Relaxed structures: amorphous Fe58B22Ti20

A learned potential made each cell by melting and quenching, and DFT then relaxed it at 0 K.

A cell of the glass, with its volume free (22 B, 58 Fe and 20 Ti atoms), relaxed in r2SCAN:
100
Lattice="10.4056 0 0 0 10.4056 0 0 0 10.4056" pbc="T T T"
Ti 10.225 8.784 0.097
Fe 5.983 3.019 0.2
Fe 4.842 5.442 0.245
Ti 0.817 1.067 0.259
Ti 3.7 1.681 0.365
Fe 8.555 2.824 0.52
Ti 4.189 9.46 0.542
Fe 0.161 6.144 0.659
B 8.83 4.9 0.854
Fe 0.319 3.772 1.003
Ti 6.411 7.158 0.986
B 1.888 9.301 1.082
Fe 8.7 0.501 1.172
Fe 6.245 0.591 1.487
Ti 2.538 4.985 1.455
Fe 3.611 7.468 1.785
B 2.446 0.367 1.933
Fe 6.916 4.855 1.918
Fe 8.256 8.716 1.914
Fe 2.131 2.442 2.145
Fe 4.661 3.473 2.069
Fe 8.862 6.478 2.324
Ti 0.918 7.606 2.533
Fe 0.344 10.035 2.451
B 0.569 5.338 2.74
Ti 10.037 1.87 2.785
Ti 7.109 2.532 2.765
Fe 9.207 4.189 2.782
Fe 4.719 5.865 2.848
Fe 5.689 9.054 2.866
Ti 4.418 0.996 3.167
Fe 2.798 9.222 3.19
Fe 7.943 0.13 3.488
B 5.799 4.445 3.677
Ti 6.854 6.876 3.935
Fe 2.36 6.09 3.974
Fe 9.27 8.473 4.052
Fe 2.054 0.975 4.171
Ti 3.401 3.503 4.278
B 1.016 9.393 4.255
Fe 4.273 7.827 4.395
Fe 9.885 6.166 4.54
Ti 0.548 3.844 4.64
Fe 7.729 4.58 4.614
Fe 8.706 2.301 4.739
B 3.972 9.883 4.837
Fe 5.754 2.851 4.907
Fe 4.674 5.463 5.29
Fe 1.247 7.745 5.409
Ti 9.871 0.048 5.461
Ti 6.245 10.002 5.51
B 3.23 6.911 5.927
B 9.561 7.958 5.983
Fe 4.241 1.179 6.075
B 7.397 3.044 6.099
Fe 1.959 2.342 6.247
Fe 2.187 5.18 6.228
Fe 8.024 6.575 6.295
B 10.278 2.364 6.448
Fe 5.8 7.335 6.363
Ti 2.052 10.057 6.359
B 6.236 1.927 6.678
Fe 9.041 4.046 6.702
Fe 3.913 8.73 6.691
Fe 8.523 1.383 6.941
Fe 4.248 3.54 6.884
Fe 6.398 4.749 6.889
B 0.722 3.885 7.031
Ti 10.354 6.047 7.105
Fe 7.877 8.798 7.191
B 2.399 3.837 7.721
Fe 1.99 7.452 7.743
Fe 10.274 8.624 7.784
Fe 0.391 0.561 7.867
Fe 6.628 0.425 8.009
B 8.13 5.413 8.012
Ti 4.012 6.009 8.031
Fe 4.067 0.062 8.433
Fe 2.458 1.825 8.518
Fe 5.114 2.173 8.525
Ti 7.612 3.026 8.477
Fe 5.601 8.699 8.528
Fe 6.409 6.59 8.631
Fe 0.023 2.761 8.72
B 3.601 8.341 8.844
B 5.519 4.334 8.879
Fe 8.946 0.717 9.185
Fe 1.566 5.02 9.184
B 0.447 6.908 9.162
Fe 8.677 7.14 9.234
Fe 1.965 9.669 9.228
Fe 9.587 4.842 9.298
Fe 3.619 3.794 9.473
B 5.597 0.606 9.892
Fe 7.271 4.978 9.975
B 4.534 7.386 9.969
Ti 7.367 9.372 10.002
B 7.191 1.304 10.088
Fe 2.281 7.343 10.225
B 1.864 3.108 10.308

A cell of the glass, with its volume free (22 B, 58 Fe and 20 Ti atoms), relaxed in r2SCAN:
100
Lattice="10.3832 0 0 0 10.3832 0 0 0 10.3832" pbc="T T T"
Fe 6.348 1.099 0.125
Ti 5.825 8.983 0.066
B 7.83 5.73 0.553
Fe 4.209 4.455 0.759
Fe 2.021 5.773 0.926
Fe 9.662 9.471 0.992
Fe 0.604 2.704 1.112
Fe 3.342 1.751 1.168
B 5.268 2.673 1.173
Fe 9.877 6.774 1.189
Fe 8.786 3.895 1.457
Fe 4.533 6.86 1.728
Fe 7.038 7.169 1.741
B 0.256 4.822 1.787
Ti 3.609 9.526 1.773
Fe 6.241 4.806 1.911
Fe 7.578 9.973 1.946
Fe 1.232 0.03 2.129
Fe 2.189 7.696 2.128
Fe 7.079 2.59 2.337
Ti 9.269 1.468 2.382
Ti 2.326 3.834 2.53
B 0.366 8.361 2.461
Ti 5.564 0.803 2.831
Fe 8.789 8.001 3.017
Fe 4.588 3.194 3.124
B 1.053 1.883 3.208
Fe 5.864 8.627 3.18
Ti 8.442 5.389 3.301
Fe 0.043 3.617 3.418
Fe 0.588 6.165 3.368
B 3.861 7.91 3.445
Fe 3.074 1.134 3.464
Fe 3.045 5.999 3.616
Fe 9.874 9.885 3.802
Ti 5.551 6.224 3.942
B 7.642 9.398 4.02
B 8.436 3.032 4.066
B 1.257 0.554 4.334
Fe 7.543 1.015 4.485
Fe 6.318 3.907 4.488
B 1.601 4.714 4.505
Ti 1.732 8.591 4.472
Fe 4.184 9.647 4.505
Fe 9.892 1.699 4.946
Fe 7.517 7.427 4.905
Ti 2.109 2.62 5.233
Fe 9.803 6.998 5.327
B 2.679 0.356 5.387
Fe 3.902 4.627 5.478
Fe 3.86 7.444 5.543
Ti 4.85 1.5 5.74
Ti 10.078 4.086 5.706
Fe 1.693 6.12 5.887
Ti 6.067 9.163 5.922
Fe 7.546 2.787 6.043
Fe 7.976 5.336 6.043
Ti 8.867 9.607 6.047
Fe 0.816 0.111 6.351
B 5.52 3.615 6.544
B 7.03 0.779 6.612
Fe 5.802 6.009 6.57
B 0.602 2.221 6.868
B 3.923 3.112 7.015
Fe 3.247 9.483 6.97
Fe 9.04 1.434 7.271
Ti 1.02 8.062 7.333
Fe 8.44 7.643 7.447
Fe 10.03 5.769 7.51
Fe 2.61 1.415 7.552
B 6.797 4.202 7.56
Ti 2.102 4.288 7.609
Fe 3.638 6.775 7.779
Fe 5.256 0.133 8.026
Fe 8.689 3.687 8.025
B 0.472 1.014 8.201
Fe 6.657 2.097 8.204
Fe 6.031 7.784 8.173
Fe 4.862 4.57 8.342
Fe 7.489 9.965 8.332
B 1.567 10.061 8.384
Fe 7.615 5.793 8.641
B 4.313 8.709 8.573
Fe 0.399 2.953 8.768
Fe 9.802 9.637 8.786
Fe 1.453 6.283 9.017
B 9.949 7.276 9.055
Ti 4.211 2.298 9.273
B 3.328 5.466 9.465
Fe 3.369 10.158 9.61
Ti 8.957 1.652 9.891
Ti 9.867 4.889 9.941
Fe 8.162 7.83 10.016
Fe 2.2 3.711 10.09
Ti 6.814 3.755 10.061
Fe 5.797 6.253 10.093
Fe 3.535 7.551 10.065
Fe 1.276 0.908 10.161
Ti 1.259 8.524 10.328
B 7.983 9.944 10.277

A cell of the glass, with its volume free (22 B, 58 Fe and 20 Ti atoms), relaxed in r2SCAN:
100
Lattice="10.3927 0 0 0 10.3927 0 0 0 10.3927" pbc="T T T"
Fe 0.573 4.727 0.036
Fe 4.266 1.871 0.163
Fe 8.622 3.501 0.439
B 2.881 5.424 0.492
Fe 2.007 0.751 0.696
B 10.363 10.302 0.658
B 1.417 6.472 0.815
Fe 8.363 1.056 0.888
Fe 10.271 8.033 1
Fe 5.818 8.173 0.958
Ti 2.184 3.148 1.071
Fe 4.505 4.076 1.242
Ti 6.826 5.104 1.32
Fe 3.235 7.515 1.302
B 10.314 3.438 1.586
Fe 7.961 7.419 1.809
Ti 3.964 9.943 1.76
Fe 6.314 2.182 1.912
Fe 0.163 1.469 2.091
Ti 9.856 5.589 2.251
Fe 6.81 9.938 2.26
B 1.283 7.259 2.385
Fe 1.424 9.448 2.364
Fe 3.988 1.944 2.467
Fe 2.174 5.364 2.488
Ti 9.246 9.747 2.632
Fe 4.532 5.89 2.681
B 2.108 1.119 2.811
Fe 8.469 3.247 2.832
B 7.827 1.219 3.066
B 3.365 3.814 3.061
Ti 5.455 8.197 3.468
Ti 0.859 3.207 3.718
Fe 2.873 7.648 3.758
B 9.327 1.553 3.919
Ti 5.723 3.864 3.929
Fe 7.103 6.015 3.861
Fe 0.045 7.974 3.901
Fe 5.466 0.775 4.071
Fe 7.979 8.186 4.142
B 9.103 6.398 4.174
Fe 3.196 10.214 4.176
Fe 0.692 0.444 4.252
Fe 3.092 2.194 4.589
B 1.593 9.092 4.643
B 6.648 9.67 4.729
Fe 3.142 4.703 4.822
Ti 0.842 5.887 4.858
Fe 7.499 2.01 5.015
Fe 4.756 6.453 5.139
Ti 8.906 4.271 5.265
Fe 8.64 10.288 5.266
Fe 4.588 9.08 5.714
Fe 5.239 2.443 5.836
Fe 10.158 1.726 5.931
B 4.034 0.75 6.078
Fe 9.026 7.004 6.129
Fe 1.074 3.719 6.167
Fe 6.702 8.089 6.151
Fe 0.115 9.07 6.18
Fe 6.855 5.614 6.266
Ti 2.384 7.734 6.295
Fe 2.046 0.23 6.401
Fe 4.863 4.478 6.753
Ti 6.285 0.289 6.888
Fe 3.07 2.682 6.887
B 8.427 1.289 6.97
Fe 2.632 5.332 7.033
Fe 7.115 3.161 7.189
B 1.191 1.997 7.388
Ti 4.805 6.92 7.625
Fe 8.313 9.471 7.601
B 8.332 5.07 7.714
Fe 0.105 5.721 7.709
B 1.521 9.148 7.866
Fe 3.739 9.605 7.974
Ti 9.693 3.237 8.072
Fe 7.82 7.144 8.147
Fe 4.959 1.944 8.192
Ti 10.318 0.33 8.444
Fe 10.239 8.008 8.355
Fe 1.622 3.731 8.643
Fe 6.407 5.329 8.802
Fe 6.045 8.512 8.835
Fe 2.495 1.447 8.915
Fe 7.908 1.542 8.981
B 7.83 3.976 9.047
Ti 2.369 6.69 9.024
Ti 3.979 4.202 9.11
Fe 8.78 5.885 9.918
B 0.268 6.694 9.859
Fe 6.307 2.993 9.976
B 4.205 8.696 10.01
B 3.647 10.388 9.95
Ti 6.016 0.227 10.112
B 6.952 6.95 10.126
Ti 1.785 9.052 10.089
Fe 0.107 2.115 10.21
Ti 8.356 9.011 10.202
Fe 4.806 6.344 10.313

A cell of the glass, with its volume free (22 B, 58 Fe and 20 Ti atoms), relaxed in r2SCAN:
100
Lattice="10.4079 0 0 0 10.4079 0 0 0 10.4079" pbc="T T T"
Fe 4.696 0.859 0.071
Fe 6.873 9.126 0.146
Fe 2.438 0.194 0.235
Ti 4.71 4.884 0.204
Fe 3.76 7.002 0.236
B 9.011 9.734 0.332
B 1.793 7.174 0.429
Fe 0.442 8.876 0.486
Fe 8.643 7.473 0.837
B 2.509 8.674 0.807
Fe 8.71 3.574 0.878
Fe 10.184 0.887 1.122
Ti 7.415 1.018 1.144
Fe 1.735 5.188 1.053
B 9.869 5.437 1.11
Fe 6.25 6.578 1.15
B 6.745 4.429 1.322
Ti 4.724 8.878 1.458
Fe 5.36 2.768 1.563
Ti 2.543 2.17 1.819
Fe 0.375 3.603 2.067
B 4.395 6.318 2.149
Fe 0.301 7.183 2.084
B 7.156 8.125 2.113
B 9.189 2.281 2.263
Fe 8.911 9.296 2.399
Fe 2.615 7.314 2.492
Fe 4.458 0.569 2.596
Fe 3.253 4.587 2.727
Ti 1.668 9.885 2.715
Ti 8.221 5.844 2.779
Fe 7.363 3.186 2.878
B 0.31 1.613 2.981
Fe 6.461 9.707 3.244
B 6.385 1.35 3.267
Fe 5.701 7.391 3.312
Fe 5.644 4.981 3.366
Fe 8.455 0.992 3.54
Ti 4.565 2.583 3.837
Ti 1.166 5.53 3.858
B 7.637 8.011 3.951
Fe 3.95 9.075 4.046
Fe 1.741 2.636 4.226
Fe 9.769 7.867 4.156
Ti 9.558 3.268 4.361
Fe 3.724 6.694 4.5
Fe 0.02 0.28 4.668
B 6.892 6.533 4.654
Fe 1.592 8.413 5.015
Fe 6.959 2.326 5.121
Fe 3.362 4.431 5.226
Fe 7.455 4.707 5.195
Fe 7.983 9.815 5.172
Fe 5.519 0.32 5.305
Ti 2.746 0.472 5.365
B 5.467 4.018 5.401
Fe 9.694 5.813 5.443
Fe 5.948 8.321 5.425
B 8.841 1.405 5.674
B 9.981 8.956 5.763
Fe 1.035 4.171 6.007
Fe 4.431 2.295 6.14
Fe 5.441 6 6.301
B 2.416 2.663 6.379
Ti 8.068 7.526 6.43
B 0.8 10.024 6.531
Fe 0.463 1.763 6.55
Fe 9.015 3.386 6.65
Ti 2.263 6.518 6.64
Fe 3.938 8.775 6.605
Fe 9.191 10.229 7.134
Fe 6.351 3.535 7.202
B 2.067 9.159 7.184
Fe 7.439 1.416 7.264
B 5.603 7.831 7.416
Fe 0.279 8.032 7.426
Fe 7.74 5.315 7.527
Fe 6.656 9.542 7.577
Ti 3.861 4.036 7.794
Ti 10.117 5.534 7.911
Fe 5.103 1.147 7.952
Ti 2.768 0.954 8.165
Fe 1.272 3.383 8.188
Fe 4.172 6.638 8.35
B 5.864 5.14 8.513
Ti 8.775 8.269 8.942
Ti 0.371 0.07 8.983
Ti 9.189 2.722 8.962
Fe 2.287 8.296 9.03
Fe 4.658 9.157 9.037
Fe 2.13 5.428 9.205
Fe 6.341 7.177 9.191
Fe 8.32 0.483 9.267
B 6.352 0.366 9.377
Ti 6.347 2.906 9.617
Fe 0.116 6.628 9.942
Fe 3.409 2.821 9.989
Ti 7.982 5.388 9.975
B 0.039 4.464 10.121
Fe 1.027 2.511 10.298
